Relaxed structures: P63/mmc Hf2S(0001) on R3m InSe(0001)

4 cells of Hf2S(0001) on 3 of InSe(0001), with [2-1-10] along [10-10]; the film is strained by +3.5% and +3.5% in the plane and −2.5% along its normal. The learned potential PET-MAD placed the film on the substrate, for up to three pairs of terminations. DFT then relaxed up to 6 Å on each side of the interface, with the rest of the substrate held and the rest of the film rigid, and the same atoms of each slab alone.

The interface (16 Hf, 18 In, 8 S and 18 Se atoms), relaxed in r2SCAN+rVV10:
60
Lattice="0 6.9663 0 -6.033 -3.4832 0 0 0 48" pbc="T T F"
Se -6.028 -3.477 7.195
Se -4.017 0.006 7.195
Se -2.006 3.489 7.195
In -6.028 -1.155 8.469
In -2.006 -1.155 8.469
In -4.017 2.328 8.469
In -2.011 -1.161 11.264
In -4.022 2.322 11.264
In 0 2.322 11.264
Se -4.022 0 12.535
Se 0 0 12.535
Se -2.011 3.483 12.535
Se -2.011 -1.161 15.639
Se -4.022 2.322 15.639
Se 0 2.322 15.639
In -4.022 -2.322 16.909
In -2.011 1.161 16.909
In 0 4.644 16.909
In -4.022 -2.322 19.697
In -2.011 1.161 19.697
In 0 4.644 19.697
Se -2.011 -1.161 20.967
Se -4.022 2.322 20.967
Se 0 2.322 20.967
Se -4.022 -2.322 24.071
Se -2.011 1.161 24.071
Se 0 4.644 24.071
In -4.036 0.06 25.383
In -2.056 3.444 25.38
In -5.971 3.458 25.396
In -2.048 -1.158 27.325
In -0.035 2.333 27.398
In -4.11 2.327 28.216
Se -4.026 -1.208 29.482
Se -1.065 0.568 29.479
Se -1.006 4.09 29.484
Hf -3.083 0.625 31.227
Hf -5.979 2.327 31.231
Hf -0.021 2.311 31.247
Hf -3.062 3.983 31.227
Hf -2.029 5.793 33.536
Hf -5.047 0.572 33.575
Hf -2.032 2.306 33.572
Hf -5.041 4.052 33.574
S -4.034 -1.171 35.277
S -1.024 0.565 35.276
S -4.038 2.311 35.279
S -1.025 4.055 35.277
Hf -5.045 0.567 36.986
Hf -2.029 2.308 36.986
Hf -5.045 4.05 36.986
Hf -2.029 5.792 36.986
Hf -3.037 0.564 39.371
Hf -0.02 2.306 39.371
Hf -3.037 4.048 39.371
Hf -0.02 5.789 39.371
S -4.045 -1.18 40.841
S -1.029 0.561 40.841
S -4.045 2.303 40.841
S -1.029 4.044 40.841

The strained slab of P63/mmc Hf2S(0001) alone (16 Hf and 8 S atoms), relaxed in r2SCAN+rVV10:
24
Lattice="0 6.9663 0 -6.033 -3.4832 0 0 0 23.04" pbc="T T F"
Hf -0.126 2.455 6.711
Hf -2.838 4.029 6.714
Hf -0.106 5.647 6.702
Hf -3.014 0.57 6.755
Hf -5.04 4.046 8.932
Hf -5.037 0.561 9.031
Hf -2.028 5.788 9.038
Hf -2.03 2.294 9.051
S -4.048 -1.197 10.745
S -0.999 0.558 10.746
S -4.05 2.319 10.746
S -1.018 4.045 10.755
Hf -5.043 0.56 12.456
Hf -2.026 2.302 12.456
Hf -5.043 4.043 12.456
Hf -2.026 5.785 12.456
Hf -3.034 0.558 14.842
Hf -0.017 2.299 14.842
Hf -3.034 4.041 14.842
Hf -0.017 5.783 14.842
S -4.043 -1.187 16.311
S -1.026 0.554 16.311
S -4.043 2.296 16.311
S -1.026 4.038 16.311
